Relaxed crystal structures

Sc2W3O12 (R32), relaxed in r2SCAN:
{"group": "R32", "cell": {"a": 8.962, "c": 13.71}, "sites": [["Sc", "6c", 0, 0, 0.1938], ["W", "9d", 0.2678, 0, 0], ["O", "18f", 0.108, -0.0983, 0.0924], ["O", "18f", 0.4613, 0.1628, 0.0533]]}

Sc2W3O12 (R3), relaxed in r2SCAN:
{"group": "R3", "cell": {"a": 5.936, "c": 33.543}, "sites": [["Sc", "3a", 0, 0, 0], ["Sc", "3a", 0, 0, 0.5003], ["W", "3a", 0, 0, 0.3859], ["W", "3a", 0, 0, 0.6153], ["W", "3a", 0, 0, 0.1883], ["O", "3a", 0, 0, 0.439], ["O", "3a", 0, 0, 0.5622], ["O", "3a", 0, 0, 0.2396], ["O", "9b", 0.1703, 0.3403, 0.0356], ["O", "9b", -0.1713, -0.3417, -0.0337], ["O", "9b", 0.2636, 0.3007, 0.17]]}

Sc2W3O12 (P622), relaxed in r2SCAN:
{"group": "P622", "cell": {"a": 8.507, "c": 4.793}, "sites": [["Sc", "2c", "1/3", "2/3", 0], ["W", "3g", 0.5, 0, 0.5], ["O", "12n", 0.6787, 0.141, 0.2658]]}
